Relaxed point defects in AlSO4F (P-1)

Each is one defect in a periodic cell, named by the atoms that it adds and removes. Nearby atoms may have rearranged, and its site needn't be the most stable one. Unless it was free, the lattice is the bulk crystal's, which may come from another functional.

One O vacancy (Al12F12O47S12), relaxed in r2SCAN:
83
Lattice="-10.0581 0.5495 -0.0019 -3.4458 7.538 -6.0187 -3.7973 7.3122 -18.2345" pbc="T T T"
O -12.196 12.699 -21.972
O -7.078 12.504 -21.867
O -9.799 12.64 -21.941
O -14.747 12.977 -21.927
Al -8.432 13.604 -21.295
S -5.14 9.626 -19.728
S -10.167 9.924 -19.741
F -8.375 12.769 -19.725
F -13.408 13.02 -19.714
O -5.17 8.36 -18.958
O -10.195 8.668 -18.966
O -10.233 11.075 -18.832
O -15.268 11.314 -18.814
O -7.923 9.117 -17.599
O -12.968 9.406 -17.614
O -7.955 11.522 -17.464
O -13.01 11.809 -17.463
F -9.76 7.436 -16.719
S -7.983 10.265 -16.687
S -13.02 10.553 -16.697
F -4.673 7.161 -16.64
O -9.212 10.188 -15.877
O -14.238 10.452 -15.865
O -6.808 10.209 -15.811
O -11.833 10.492 -15.839
Al -9.899 6.491 -15.184
O -8.357 7.433 -14.572
O -5.947 7.44 -14.477
O -11.052 7.736 -14.491
S -7.203 7.376 -13.675
S -12.386 7.633 -13.747
F -10.5 10.49 -13.651
F -5.452 10.239 -13.624
O -7.238 6.119 -12.907
O -12.284 6.39 -12.879
O -7.256 8.523 -12.77
O -12.383 8.804 -12.786
Al -5.872 5.057 -12.156
Al -10.941 5.359 -12.181
Al -11.485 10.275 -12.156
Al -6.4 10.069 -12.104
O -4.987 6.605 -11.538
O -9.992 6.854 -11.508
O -5.032 9.01 -11.364
O -10.077 9.262 -11.395
F -6.813 4.911 -10.634
F -11.862 5.173 -10.635
S -5.06 7.74 -10.61
S -10.091 8.009 -10.616
O -6.305 7.638 -9.823
O -11.331 7.913 -9.818
O -3.9 7.681 -9.717
O -8.931 7.984 -9.715
Al -6.936 3.935 -9.123
Al -11.959 4.218 -9.127
Al -7.442 8.933 -9.067
Al -12.466 9.207 -9.075
O -10.509 5.223 -8.468
O -5.482 4.94 -8.426
O -3.074 4.953 -8.38
O -8.102 5.226 -8.398
S -4.299 4.858 -7.564
S -9.334 5.139 -7.592
F -7.541 7.961 -7.554
F -12.562 8.229 -7.557
O -4.332 3.583 -6.821
O -9.384 3.871 -6.844
O -9.382 6.275 -6.661
O -4.336 5.983 -6.615
Al -8.483 7.813 -6.029
O -7.152 4.321 -5.504
O -2.116 4.09 -5.434
O -7.112 6.724 -5.303
O -12.121 7.037 -5.28
F -3.9 2.373 -4.562
F -8.936 2.64 -4.566
S -7.197 5.443 -4.575
S -12.145 5.777 -4.518
O -2.508 2.358 -2.385
O -7.536 2.655 -2.394
O -5.125 2.704 -2.297
O -10.162 2.953 -2.291
Al -10.047 0.555 -0.009
